Relaxed structures: Pm-3m ScPd3(111) on R-3m Sr3V2O8(0001)

1 cell of ScPd3(111) on 1 of Sr3V2O8(0001), with [1-10] along [1-210]; the film is strained by −0.5% and −0.5% in the plane and +0.6% along its normal. The learned potential PET-MAD placed the film on the substrate, for up to three pairs of terminations. DFT then relaxed up to 6 Å on each side of the interface, with the rest of the substrate held and the rest of the film rigid, and the same atoms of each slab alone.

The interface (24 O, 18 Pd, 6 Sc, 9 Sr and 6 V atoms), relaxed in r2SCAN+rVV10:
63
Lattice="5.5787 0 0 -2.7894 4.8313 0 0 0 46.08" pbc="T T F"
Sr 5.482 0.011 6.932
O 2.416 0.122 7.173
O 4.235 2.178 7.361
O 1.511 2.726 7.561
V 2.739 1.606 7.944
O -2.598 4.674 9.212
Sr -0.165 3.414 9.35
O 2.885 1.289 9.618
V 5.573 0.002 10.89
O -0.07 1.635 11.385
O 1.397 3.991 11.422
O -1.423 4.078 11.557
Sr 2.789 1.61 12.03
Sr 0 3.221 13.45
O 1.395 0.806 14.048
O 4.183 0.806 14.048
O 2.789 3.22 14.048
V 0 0 14.633
O 0 3.221 15.86
Sr 2.789 1.61 16.096
O 0 0 16.331
V 0 3.221 17.558
O 2.789 0.001 18.143
O 1.395 2.415 18.143
O 4.183 2.415 18.143
Sr 0 0 18.741
Sr 2.789 1.61 20.161
O 1.368 3.987 20.6
O -0.036 1.584 20.791
O -1.414 4.044 20.786
V 0.003 3.223 21.278
O 3.055 1.782 22.674
Sr 2.565 4.693 22.805
O 0.274 3.387 22.937
V 2.749 1.588 24.35
O 1.301 0.747 24.659
O 4.104 0.738 25.035
O 2.685 3.182 25.052
Sr -0.159 3.129 25.227
Sc 2.509 4.666 26.843
Pd 1.175 2.253 27.74
Pd -0.229 4.69 27.741
Pd 3.961 2.274 27.751
Pd 1.151 0.646 29.94
Pd 3.984 0.649 29.935
Pd 2.567 3.103 29.937
Sc -0.221 3.076 29.983
Pd -0.218 1.468 32.231
Sc 2.572 1.468 32.231
Pd -1.612 3.883 32.231
Pd 1.177 3.883 32.231
Pd 1.177 2.273 34.535
Pd 3.966 2.273 34.535
Pd -0.218 4.689 34.535
Sc 2.572 4.689 34.535
Pd 1.173 0.666 36.821
Pd 3.965 0.662 36.821
Sc -0.223 3.078 36.847
Pd 2.569 3.083 36.82
Sc 2.57 1.471 39.024
Pd -0.223 1.488 39.09
Pd -1.599 3.877 39.091
Pd 1.157 3.873 39.089

The strained slab of Pm-3m ScPd3(111) alone (18 Pd and 6 Sc atoms), relaxed in r2SCAN+rVV10:
24
Lattice="5.5787 0 0 -2.7894 4.8313 0 0 0 25.6" pbc="T T F"
Pd 1.202 2.291 7.083
Pd 3.999 2.296 7.085
Pd -0.195 4.697 7.085
Sc 2.592 4.71 7.172
Sc -0.189 3.093 9.338
Pd 1.204 0.677 9.356
Pd 3.994 0.678 9.357
Pd 2.601 3.096 9.356
Pd -0.187 1.481 11.648
Sc 2.603 1.481 11.648
Pd -1.581 3.897 11.648
Pd 1.208 3.897 11.648
Pd 1.208 2.287 13.952
Pd 3.997 2.287 13.952
Pd -0.187 4.702 13.952
Sc 2.603 4.702 13.952
Pd 1.204 0.679 16.238
Pd 3.996 0.676 16.238
Pd 2.6 3.096 16.237
Sc -0.192 3.092 16.264
Sc 2.6 1.484 18.442
Pd -0.192 1.502 18.508
Pd -1.568 3.891 18.508
Pd 1.188 3.887 18.506
